Relaxed crystal structures

FePt6Zn (P4/mmm), relaxed in r2SCAN:
{"group": "P4/mmm", "cell": {"a": 3.895, "c": 7.759}, "sites": [["Fe", "1a", 0, 0, 0], ["Pt", "1c", 0.5, 0.5, 0], ["Pt", "1d", 0.5, 0.5, 0.5], ["Pt", "4i", 0, 0.5, 0.2468], ["Zn", "1b", 0, 0, 0.5]]}

FePd4Pt5 (Cmmm), relaxed in r2SCAN:
{"group": "Cmmm", "cell": {"a": 3.911, "b": 19.533, "c": 3.9}, "sites": [["Fe", "2a", 0, 0, 0], ["Pt", "2c", 0.5, 0, 0.5], ["Pt", "4i", 0, 0.4032, 0], ["Pt", "4j", 0, 0.0961, 0.5], ["Pd", "4i", 0, 0.2002, 0], ["Pd", "4j", 0, 0.3022, 0.5]]}
